Relaxed surfaces of ScTaC2 (Fd-3m)

Miller indices refer to the conventional cell with roughly a = 9.1 Å. A slab's termination, or an adsorbate's site, needn't be the most stable one. Unless it was free, the lattice is the bulk crystal's, which may come from another functional.

A (100) slab (24 C, 12 Sc and 12 Ta atoms), relaxed in r2SCAN:
48
Lattice="6.4196 0 0 0 6.4196 0 0 0 26.3458" pbc="T T F"
C 0.102 0 7.457
C 3.108 0 7.457
Sc 4.815 1.602 7.488
C 0.085 3.21 7.54
C 3.124 3.21 7.54
Sc 4.815 4.817 7.488
Ta 1.605 1.591 7.661
Ta 1.605 4.829 7.661
C 1.605 1.663 9.713
C 1.605 4.757 9.713
Sc 3.233 0 9.795
Sc 6.397 0 9.795
C 4.815 1.682 9.805
Ta 3.249 3.21 9.788
Ta 6.38 3.21 9.788
C 4.815 4.737 9.805
Sc 1.605 1.608 12.036
C 3.274 3.21 11.977
C 6.355 3.21 11.977
Sc 1.605 4.812 12.036
C 3.278 0 12.086
C 6.351 0 12.086
Ta 4.815 1.604 12.053
Ta 4.815 4.816 12.053
Ta 3.211 0 14.293
Ta 6.419 0 14.293
C 4.815 1.536 14.26
Sc 0.003 3.21 14.31
Sc 3.207 3.21 14.31
C 4.815 4.883 14.26
C 1.605 1.54 14.368
C 1.605 4.879 14.368
C 0.077 0 16.541
C 3.132 0 16.541
Ta 1.605 1.566 16.558
Sc 4.815 1.582 16.55
C 0.058 3.21 16.633
C 3.152 3.21 16.633
Sc 4.815 4.838 16.55
Ta 1.605 4.854 16.558
Ta 3.224 3.21 18.684
Ta 6.405 3.21 18.684
C 1.605 1.69 18.805
C 1.605 4.729 18.805
Sc 3.213 0 18.858
Sc 6.417 0 18.858
C 4.815 1.707 18.889
C 4.815 4.713 18.889

A (110) slab (32 C, 16 Sc and 16 Ta atoms), relaxed in r2SCAN:
64
Lattice="6.4196 0 0 0 9.0787 0 0 0 27.7392" pbc="T T F"
Sc 4.815 6.554 7.505
Ta 4.815 2.343 7.699
C 4.815 4.372 7.652
C 1.605 7.262 8.516
C 0.285 6.64 8.747
C 2.925 6.64 8.747
C 3.308 2.261 8.985
C 6.322 2.261 8.985
Sc 0.064 8.974 9.06
Sc 3.146 8.974 9.06
Ta 3.298 4.436 9.206
Ta 6.332 4.436 9.206
C 1.605 4.503 10.528
Sc 1.605 2.193 10.625
C 4.815 4.47 10.587
Sc 4.815 6.801 10.722
C 1.605 8.956 10.704
C 4.815 9.042 10.656
Ta 4.815 2.104 10.766
Ta 1.605 6.714 10.793
C 3.274 2.136 12.239
C 6.355 2.136 12.239
Sc 3.211 4.452 12.323
Sc 6.419 4.452 12.323
C 0.054 6.775 12.252
C 3.156 6.775 12.252
Ta 0.018 9.006 12.275
Ta 3.192 9.006 12.275
C 1.605 8.957 13.797
C 4.815 9.033 13.8
Sc 1.605 2.197 13.858
Ta 4.815 2.175 13.873
C 4.815 4.417 13.942
C 1.605 4.494 13.939
Ta 1.605 6.714 13.866
Sc 4.815 6.737 13.881
Sc 0.001 8.991 15.416
Sc 3.209 8.991 15.416
C 3.264 2.235 15.487
C 6.365 2.235 15.487
Ta 3.228 4.466 15.464
Ta 6.402 4.466 15.464
C 0.065 6.675 15.5
C 3.145 6.675 15.5
Ta 4.815 2.174 16.947
Sc 1.605 2.262 17.017
C 4.815 4.417 17.035
Ta 1.605 6.643 16.973
C 1.605 4.503 17.083
Sc 4.815 6.733 17.114
C 1.605 9.01 17.152
C 4.815 9.042 17.211
Ta 0.088 8.975 18.534
Ta 3.122 8.975 18.534
Sc 3.273 4.435 18.679
Sc 6.356 4.435 18.679
C 0.098 6.8 18.754
C 3.112 6.8 18.754
C 3.494 2.101 18.992
C 6.135 2.101 18.992
C 4.815 2.723 19.223
Ta 1.605 6.882 20.04
C 1.605 8.911 20.087
Sc 1.605 2.014 20.235
